Relaxed structures from a DFT study of these cases:
- the reaction C4H10N* → C4H9N + H* at a full inhibitor layer of butylamine (bound by BuNH2 → C4H10N* + ½ H2; 5.9 per nm²) on bare Mo(110)
- the reaction C4H10N* → C4H9* + HN* at a full inhibitor layer of butylamine (bound by BuNH2 → C4H10N* + ½ H2; 5.9 per nm²) on bare Mo(110)
- the reaction C4H10N* → C4H8 + NH2* at a full inhibitor layer of butylamine (bound by BuNH2 → C4H10N* + ½ H2; 5.9 per nm²) on bare Mo(110)

They can include metastable forms and reference structures, such as a clean host or a free molecule. Learned potentials proposed many of the starting structures, and made any amorphous part.

A slab (C36H90Mo88N9), relaxed in r2SCAN+rVV10 with the first 44 atoms held:
223
Lattice="12.9631 0 0 -6.1003 11.8623 0 0 0 30" pbc="T T F"
Mo 6.482 0 6
Mo 9.15 0.539 6
Mo 11.819 1.078 6
Mo 1.525 1.618 6
Mo 4.194 2.157 6
Mo 6.863 2.696 6
Mo 9.532 3.235 6
Mo -0.762 3.774 6
Mo 1.906 4.314 6
Mo 4.575 4.853 6
Mo 7.244 5.392 6
Mo -3.05 5.931 6
Mo -0.381 6.47 6
Mo 2.288 7.01 6
Mo 4.957 7.549 6
Mo 7.625 8.088 6
Mo -2.669 8.627 6
Mo 0 9.166 6
Mo 2.669 9.706 6
Mo 5.338 10.245 6
Mo -4.957 10.784 6
Mo -2.288 11.323 6
Mo 0 0 8.223
Mo 2.669 0.539 8.223
Mo 5.338 1.078 8.223
Mo 8.007 1.618 8.223
Mo 10.676 2.157 8.223
Mo 0.381 2.696 8.223
Mo 3.05 3.235 8.223
Mo 5.719 3.774 8.223
Mo 8.388 4.314 8.223
Mo -1.906 4.853 8.223
Mo 0.763 5.392 8.223
Mo 3.431 5.931 8.223
Mo 6.1 6.47 8.223
Mo 8.769 7.01 8.223
Mo -1.525 7.549 8.223
Mo 1.144 8.088 8.223
Mo 3.813 8.627 8.223
Mo 6.482 9.166 8.223
Mo -3.813 9.706 8.223
Mo -1.144 10.245 8.223
Mo 1.525 10.784 8.223
Mo 4.194 11.323 8.223
Mo 9.148 0.542 10.422
Mo 4.187 2.162 10.432
Mo 7.254 5.409 10.44
Mo 0.001 9.166 10.421
Mo -4.954 10.785 10.421
Mo 6.488 0.007 10.462
Mo 11.813 1.08 10.464
Mo 1.528 1.618 10.466
Mo 6.857 2.704 10.468
Mo 9.538 3.246 10.474
Mo -0.755 3.797 10.461
Mo 1.908 4.309 10.452
Mo 4.584 4.859 10.482
Mo 9.903 5.909 10.451
Mo -0.389 6.458 10.472
Mo 2.29 6.997 10.468
Mo 4.942 7.529 10.468
Mo 7.617 8.074 10.474
Mo -2.664 8.62 10.463
Mo 2.665 9.707 10.46
Mo 5.351 10.246 10.455
Mo -2.291 11.319 10.466
Mo 2.682 0.528 12.509
Mo 10.698 2.152 12.508
Mo 5.745 3.773 12.541
Mo -1.536 7.528 12.508
Mo 6.484 9.158 12.507
Mo 1.523 10.78 12.505
Mo 5.37 1.056 12.64
Mo 0.432 2.628 12.606
Mo 8.42 4.254 12.623
Mo 3.423 5.83 12.648
Mo 8.758 7.053 12.628
Mo 3.777 8.709 12.594
Mo -1.152 10.262 12.64
Mo 4.227 11.31 12.645
Mo 7.982 1.606 12.673
Mo 3.045 3.244 12.696
Mo 0.762 5.461 12.656
Mo 1.164 8.083 12.656
Mo -3.768 9.704 12.661
Mo 6.835 11.852 12.659
Mo -1.899 4.85 12.812
Mo 6.106 6.459 12.808
N 6.666 1.174 14.387
N 1.782 2.531 14.357
N 9.68 4.064 14.392
N -0.491 5.402 14.43
N 4.596 6.271 14.414
N 7.527 7.028 14.404
N 2.454 8.472 14.353
N -2.452 9.951 14.385
N 5.509 11.508 14.382
H 1.808 1.528 14.577
H 9.725 3.055 14.587
H 6.714 0.216 14.736
H 4.514 7.235 14.741
H 2.516 7.554 14.796
H -2.37 9.028 14.809
H 7.663 9.087 14.831
H 5.567 10.564 14.766
H 7.575 6.171 14.947
H -0.428 7.458 14.868
H -0.406 4.539 14.96
H 2.469 10.473 14.985
H 3.713 0.064 15.081
H 11.634 1.58 15.186
H 6.716 3.071 15.269
H 4.715 4.386 15.315
C -0.608 6.499 15.4
C 7.398 8.141 15.35
C 2.297 9.468 15.415
C 11.421 0.552 15.519
H 1.771 4.265 15.51
C -2.584 10.918 15.48
C 6.509 2.033 15.565
C 1.584 3.198 15.65
C 4.51 5.424 15.609
H 9.613 5.775 15.565
C 9.456 4.702 15.691
H 6.354 8.255 15.681
H 10.37 0.533 15.849
H -1.627 6.558 15.808
H 1.268 9.458 15.804
H 5.466 2.004 15.917
H -3.616 10.922 15.864
H 0.529 3.091 15.963
H 8.403 4.571 15.997
H 3.474 5.432 15.987
H 1.395 6.458 16.201
H 4.299 9.364 16.191
H -0.591 10.705 16.248
H -3.623 8.03 16.279
H 0.406 0.281 16.371
H 8.473 1.71 16.37
H 3.504 2.794 16.535
H -1.579 4.221 16.52
H 6.459 5.585 16.525
C 0.363 6.384 16.57
C 8.285 7.973 16.58
C 3.272 9.235 16.562
C -1.621 10.617 16.62
C 12.321 0.172 16.681
C 7.43 1.604 16.698
C 5.424 5.865 16.748
H 2.295 1.556 16.837
C 2.445 2.642 16.776
C 10.332 4.162 16.813
H 5.403 6.958 16.818
H 7.279 0.532 16.883
H 3.192 8.183 16.873
H -1.748 9.566 16.911
H 6.078 10.966 16.89
H 10.12 3.095 16.958
H 0.271 5.379 16.999
H 8.138 6.961 16.975
H 0.27 8.418 17.276
H -4.791 9.987 17.344
H 3.163 11.179 17.471
H 4.435 0.686 17.561
C 0.128 7.408 17.673
C 8.004 8.966 17.698
H -0.745 2.03 17.75
H 7.313 3.445 17.794
C 3.032 10.133 17.766
C -1.819 11.502 17.841
H -2.708 5.986 17.94
C 12.062 0.965 17.951
C 7.197 2.373 17.989
H 5.014 4.202 18.034
H 2.262 4.36 18.05
H -0.919 7.356 17.997
H 6.941 8.907 17.963
C 2.108 3.279 18.121
C 10.128 4.914 18.124
C 5.03 5.293 18.098
H 1.987 10.032 18.083
H 11.007 0.861 18.232
H -2.862 11.426 18.171
H 6.157 2.231 18.304
H 1.039 3.142 18.321
H 4.005 5.601 18.333
H 9.092 4.788 18.458
H 2.091 7.217 18.574
H 5 9.897 18.64
H -3.046 8.745 18.695
H 0.154 11.23 18.693
H 1.035 0.538 18.811
H 9.174 2.095 18.831
H -0.843 4.601 18.916
C 1.04 7.194 18.874
C -4.112 8.701 18.935
C 3.952 9.808 18.935
H 6.992 5.434 19.016
C -0.893 11.138 18.993
C -0.017 0.517 19.105
C 8.13 1.95 19.115
H 3.98 2.849 19.145
C -1.883 4.472 19.227
C 5.961 5.736 19.217
C 2.906 2.725 19.295
H 0.855 6.224 19.341
H 5.955 6.826 19.318
H 8.646 7.708 19.343
H 3.794 8.785 19.285
H -1.053 10.105 19.315
H 7.999 0.891 19.355
H 2.721 1.659 19.435
H 6.612 11.354 19.404
H 10.942 3.417 19.474
H 0.895 7.966 19.633
H -4.305 9.435 19.721
H 3.787 10.481 19.779
H -1.049 11.788 19.857
H -0.131 1.157 19.983
H 7.95 2.525 20.026
H -2.031 5.051 20.14
H 2.642 3.232 20.226
H 5.67 5.309 20.179

A slab (C32H82Mo88N9), relaxed in r2SCAN+rVV10 with the first 44 atoms held:
211
Lattice="12.9631 0 0 -6.1003 11.8623 0 0 0 30" pbc="T T F"
Mo 6.482 0 6
Mo 9.15 0.539 6
Mo 11.819 1.078 6
Mo 1.525 1.618 6
Mo 4.194 2.157 6
Mo 6.863 2.696 6
Mo 9.532 3.235 6
Mo -0.762 3.774 6
Mo 1.906 4.314 6
Mo 4.575 4.853 6
Mo 7.244 5.392 6
Mo -3.05 5.931 6
Mo -0.381 6.47 6
Mo 2.288 7.01 6
Mo 4.957 7.549 6
Mo 7.625 8.088 6
Mo -2.669 8.627 6
Mo 0 9.166 6
Mo 2.669 9.706 6
Mo 5.338 10.245 6
Mo -4.957 10.784 6
Mo -2.288 11.323 6
Mo 0 0 8.223
Mo 2.669 0.539 8.223
Mo 5.338 1.078 8.223
Mo 8.007 1.618 8.223
Mo 10.676 2.157 8.223
Mo 0.381 2.696 8.223
Mo 3.05 3.235 8.223
Mo 5.719 3.774 8.223
Mo 8.388 4.314 8.223
Mo -1.906 4.853 8.223
Mo 0.763 5.392 8.223
Mo 3.431 5.931 8.223
Mo 6.1 6.47 8.223
Mo 8.769 7.01 8.223
Mo -1.525 7.549 8.223
Mo 1.144 8.088 8.223
Mo 3.813 8.627 8.223
Mo 6.482 9.166 8.223
Mo -3.813 9.706 8.223
Mo -1.144 10.245 8.223
Mo 1.525 10.784 8.223
Mo 4.194 11.323 8.223
Mo 9.14 0.543 10.411
Mo 4.191 2.175 10.422
Mo 6.858 2.71 10.446
Mo 1.907 4.311 10.449
Mo -4.961 10.784 10.406
Mo 11.815 1.082 10.462
Mo 1.531 1.62 10.46
Mo 9.55 3.265 10.464
Mo -0.754 3.805 10.453
Mo 4.573 4.853 10.471
Mo 7.251 5.411 10.458
Mo 9.902 5.913 10.459
Mo -0.39 6.466 10.473
Mo 2.281 7.002 10.462
Mo 4.938 7.528 10.463
Mo 7.614 8.072 10.474
Mo -2.657 8.628 10.473
Mo -0.008 9.179 10.452
Mo 2.664 9.706 10.47
Mo 5.349 10.242 10.46
Mo -2.287 11.32 10.495
Mo 0.366 11.847 10.468
Mo 2.643 0.515 12.507
Mo 8.061 1.587 12.538
Mo 10.736 2.155 12.511
Mo 5.759 3.69 12.529
Mo -1.529 7.545 12.51
Mo 6.47 9.142 12.514
Mo 1.575 10.822 12.523
Mo 5.391 1.063 12.636
Mo 0.428 2.64 12.598
Mo 8.461 4.241 12.632
Mo 3.423 5.828 12.622
Mo 1.185 8.074 12.647
Mo 3.791 8.681 12.613
Mo 3.037 3.21 12.716
Mo 0.768 5.45 12.651
Mo 8.72 7.053 12.655
Mo -3.781 9.689 12.65
Mo 4.23 11.321 12.667
Mo 6.837 11.836 12.659
Mo -1.875 4.87 12.807
Mo 6.083 6.427 12.778
Mo -1.187 10.288 12.828
N 1.734 2.492 14.365
N 9.722 4.119 14.401
N -0.458 5.417 14.437
N 4.632 5.97 14.422
N 7.466 6.935 14.42
N 2.479 8.433 14.363
N 5.51 11.511 14.401
N -0.48 11.697 14.378
N -2.63 9.706 14.459
H 1.75 1.489 14.585
H 9.764 3.116 14.612
H 2.548 7.529 14.831
H -2.513 8.745 14.778
H 5.565 10.579 14.81
H 0.458 11.704 14.773
H 4.125 3.988 14.878
H 7.557 6.059 14.923
H 4.584 6.844 14.942
H -0.306 7.463 14.899
H 2.402 10.454 14.907
H 6.617 4.277 15.023
H -0.399 4.547 14.959
H 7.347 8.957 14.985
H 11.74 1.593 15.172
H -1.117 11.82 15.157
C 4.598 4.853 15.383
C -0.519 6.508 15.42
C 7.167 7.958 15.427
C 2.235 9.461 15.374
H -2.886 11.576 15.371
C 11.428 0.594 15.511
H 1.847 4.217 15.533
H 9.746 5.853 15.549
C -2.935 10.51 15.643
C 1.555 3.171 15.656
C 9.538 4.79 15.688
H 6.102 7.92 15.712
H 1.184 9.44 15.703
H 10.361 0.669 15.779
H 5.363 2.314 15.843
H -1.532 6.608 15.837
H 0.487 3.167 15.934
C 5.946 4.359 15.898
H -3.979 10.353 15.948
H 7.836 2.285 15.968
H 8.489 4.719 16.002
H 3.939 5.112 16.224
H 1.483 6.367 16.22
H 4.189 9.434 16.264
H 0.328 0.125 16.458
H 3.372 2.419 16.505
C 5.873 2.984 16.548
H -3.905 7.942 16.463
H -0.975 10.227 16.484
H -1.532 4.236 16.571
H 6.388 5.094 16.584
C 0.448 6.335 16.587
C 3.144 9.339 16.587
C 12.228 0.172 16.731
C 7.996 7.797 16.697
C 2.325 2.526 16.798
C 10.366 4.208 16.821
C -2.018 10.2 16.822
C 7.233 2.386 16.878
H 10.11 3.148 16.94
H 1.946 1.509 16.961
H 0.313 5.331 17.006
H 7.903 6.758 17.037
H 3.042 8.326 17.001
H 5.839 11.008 16.995
H -2.198 9.167 17.146
H 7.129 1.39 17.319
H 0.456 8.359 17.335
H 3.016 11.37 17.274
H 5.258 3.029 17.452
H 7.712 9.761 17.54
H 7.789 3.006 17.587
H 4.091 0.31 17.671
H -0.628 2.092 17.686
C 0.255 7.35 17.707
C 2.824 10.365 17.666
C 7.573 8.716 17.834
C 12.032 1.071 17.942
H 2.595 4.337 17.923
H 1.75 10.326 17.885
H -2.612 6.009 17.992
H -0.797 7.349 18.015
H 6.498 8.591 18.011
C -2.208 11.146 17.999
C 2.218 3.322 18.095
C 10.129 4.945 18.134
H 10.964 1.125 18.183
H -3.26 11.127 18.313
H 1.16 3.439 18.358
H 9.063 4.897 18.389
H 2.188 7.017 18.639
H 4.686 10.151 18.753
H 0.906 0.473 18.915
C 1.132 7.057 18.917
C 3.612 10.145 18.949
H -0.258 10.868 18.902
H -0.939 4.424 19.047
H -3.547 8.552 18.966
H 4.027 2.604 19.067
C 8.339 8.441 19.121
C -0.152 0.592 19.158
C -1.313 10.806 19.183
C 2.959 2.699 19.272
C -2.006 4.394 19.287
H 0.876 6.091 19.36
H 3.365 9.179 19.396
H 2.582 1.7 19.495
H 10.698 3.353 19.494
H 8.163 7.42 19.471
H -1.498 9.789 19.538
H 6.345 11.485 19.505
H 1.019 7.821 19.69
H 3.405 10.92 19.69
H 8.047 9.126 19.92
H -0.225 1.295 19.991
H -1.475 11.488 20.02
H 2.848 3.305 20.174
H -2.157 4.969 20.203

A slab (C32H81Mo88N8), relaxed in r2SCAN+rVV10 with the first 44 atoms held:
209
Lattice="12.9631 0 0 -6.1003 11.8623 0 0 0 30" pbc="T T F"
Mo 6.482 0 6
Mo 9.15 0.539 6
Mo 11.819 1.078 6
Mo 1.525 1.618 6
Mo 4.194 2.157 6
Mo 6.863 2.696 6
Mo 9.532 3.235 6
Mo -0.762 3.774 6
Mo 1.906 4.314 6
Mo 4.575 4.853 6
Mo 7.244 5.392 6
Mo -3.05 5.931 6
Mo -0.381 6.47 6
Mo 2.288 7.01 6
Mo 4.957 7.549 6
Mo 7.625 8.088 6
Mo -2.669 8.627 6
Mo 0 9.166 6
Mo 2.669 9.706 6
Mo 5.338 10.245 6
Mo -4.957 10.784 6
Mo -2.288 11.323 6
Mo 0 0 8.223
Mo 2.669 0.539 8.223
Mo 5.338 1.078 8.223
Mo 8.007 1.618 8.223
Mo 10.676 2.157 8.223
Mo 0.381 2.696 8.223
Mo 3.05 3.235 8.223
Mo 5.719 3.774 8.223
Mo 8.388 4.314 8.223
Mo -1.906 4.853 8.223
Mo 0.763 5.392 8.223
Mo 3.431 5.931 8.223
Mo 6.1 6.47 8.223
Mo 8.769 7.01 8.223
Mo -1.525 7.549 8.223
Mo 1.144 8.088 8.223
Mo 3.813 8.627 8.223
Mo 6.482 9.166 8.223
Mo -3.813 9.706 8.223
Mo -1.144 10.245 8.223
Mo 1.525 10.784 8.223
Mo 4.194 11.323 8.223
Mo 9.149 0.541 10.417
Mo 4.188 2.161 10.433
Mo -0.77 3.779 10.431
Mo -3.044 5.92 10.441
Mo -0.006 9.163 10.437
Mo -4.955 10.787 10.422
Mo 6.489 0.006 10.467
Mo 11.818 1.077 10.467
Mo 1.532 1.621 10.469
Mo 6.855 2.702 10.466
Mo 9.537 3.236 10.47
Mo 1.896 4.306 10.457
Mo 4.583 4.854 10.481
Mo 7.26 5.405 10.453
Mo -0.38 6.468 10.466
Mo 2.289 7.007 10.473
Mo 4.942 7.527 10.477
Mo 7.618 8.075 10.473
Mo -2.667 8.626 10.458
Mo 2.663 9.704 10.473
Mo 5.348 10.244 10.457
Mo -2.299 11.322 10.461
Mo 2.68 0.52 12.509
Mo 10.688 2.137 12.508
Mo 5.75 3.777 12.545
Mo -1.538 7.458 12.544
Mo 6.481 9.162 12.507
Mo 1.541 10.8 12.516
Mo 12.937 0.005 12.648
Mo 5.372 1.075 12.649
Mo 0.416 2.672 12.64
Mo 8.43 4.257 12.627
Mo 0.754 5.407 12.574
Mo 3.434 5.831 12.639
Mo 8.764 7.062 12.638
Mo 3.774 8.703 12.618
Mo 7.983 1.616 12.669
Mo 3.029 3.256 12.704
Mo -1.907 4.86 12.698
Mo 1.171 8.042 12.726
Mo -3.758 9.695 12.669
Mo -1.172 10.269 12.65
Mo 4.212 11.309 12.652
Mo 6.108 6.458 12.797
H 0.376 9.68 13.63
N 6.677 1.236 14.388
N 1.721 2.689 14.388
N 9.794 4.272 14.373
N 4.616 6.242 14.403
N 7.506 7.078 14.389
N 2.51 8.359 14.404
N -2.477 9.961 14.397
N 5.505 11.541 14.374
H 1.786 1.706 14.663
H 9.833 3.292 14.665
H 4.536 7.206 14.729
H 6.74 0.287 14.758
H 2.58 7.43 14.817
H -2.335 9.048 14.826
H 7.599 9.15 14.78
H 5.562 10.607 14.779
H 3.569 0.09 15.044
H 7.572 6.234 14.951
H 11.658 1.628 15.148
H 2.399 10.331 15.098
H 6.643 3.168 15.188
H 4.691 4.357 15.309
H 9.737 6.114 15.33
C 7.352 8.206 15.316
C 11.414 0.611 15.493
C 6.569 2.13 15.545
H 1.67 4.492 15.457
C 2.298 9.31 15.501
C -2.62 10.941 15.478
C 1.467 3.429 15.635
C 9.713 5.057 15.606
C 4.536 5.403 15.603
H 6.306 8.303 15.643
H 10.358 0.618 15.805
H 0.401 3.358 15.896
H 1.274 9.219 15.895
H -3.624 10.872 15.923
H 5.579 2.02 16.015
H 3.512 5.453 16.01
H 8.745 4.862 16.103
H -0.577 10.957 16.149
H 8.63 2.118 16.152
H -1.179 5.055 16.156
H -3.669 8.2 16.25
H 4.31 9.22 16.254
H 0.377 0.263 16.36
H 6.516 5.495 16.464
C 8.245 8.082 16.547
C 7.652 1.863 16.581
H 3.358 2.986 16.566
C -2.139 4.77 16.603
C 3.287 9.113 16.64
C -1.573 10.772 16.572
C 12.288 0.224 16.672
C 5.499 5.821 16.71
H 7.685 0.784 16.788
C 2.291 2.889 16.797
H 10.873 3.689 16.795
H 5.524 6.915 16.758
H 2.096 1.811 16.889
H 8.155 7.06 16.934
H -1.57 9.722 16.898
H 5.981 11.035 16.913
H 3.202 8.079 17.009
H -4.965 10.08 17.32
H 4.292 0.859 17.448
H 3.272 11.1 17.453
H -0.652 2.11 17.695
H 7.372 3.693 17.658
H -2.382 6.594 17.708
C 7.908 9.049 17.671
C 3.063 10.08 17.796
C -1.818 11.675 17.773
C 12.073 1.065 17.918
C 7.431 2.622 17.88
C -2.363 5.518 17.912
H 6.855 8.914 17.948
H 2.165 4.637 18.041
C 1.969 3.562 18.125
H 5.101 4.208 18.066
C 5.123 5.3 18.086
H 2.004 10.063 18.078
H 11.012 1.043 18.191
H -2.827 11.489 18.161
H 6.456 2.342 18.296
H 0.896 3.471 18.318
H 9.605 5.267 18.302
H 4.104 5.623 18.325
H 9.49 2.713 18.544
H 0.213 11.689 18.53
H -0.319 5.512 18.627
H -3.121 8.993 18.649
H 4.982 9.757 18.749
H 1.005 0.517 18.809
C 8.519 2.379 18.915
C -4.175 8.847 18.897
C -0.799 11.475 18.885
C -1.313 5.22 18.972
H 7.103 5.483 18.966
C 3.921 9.758 19.011
C -0.049 0.578 19.091
H 8.602 1.314 19.153
H 3.817 3.065 19.16
H -1.282 4.151 19.203
C 6.073 5.786 19.173
H 6.061 6.878 19.236
H -0.811 10.444 19.247
C 2.739 2.984 19.306
H 8.681 7.834 19.294
H 2.51 1.926 19.443
H 3.679 8.768 19.408
H 6.502 11.442 19.405
H 5.102 0.268 19.736
H -4.43 9.55 19.693
H 8.316 2.914 19.845
H 3.779 10.485 19.813
H -1.518 5.756 19.9
H -0.127 1.243 19.954
H 2.49 3.5 20.236
H 5.8 5.392 20.154

A molecule (C4H9N), relaxed in r2SCAN+rVV10:
14
C4H9N
C -1.579 0.644 1.112
C -0.712 0.317 -0.096
C 0.625 -0.281 0.308
C 1.532 -0.636 -0.824
N 1.207 -0.455 -2.036
H -1.79 -0.25 1.703
H -1.086 1.363 1.771
H -2.535 1.074 0.81
H -1.228 -0.381 -0.759
H -0.535 1.214 -0.693
H 0.476 -1.186 0.913
H 1.17 0.403 0.972
H 2.5 -1.066 -0.525
H 1.955 -0.759 -2.658
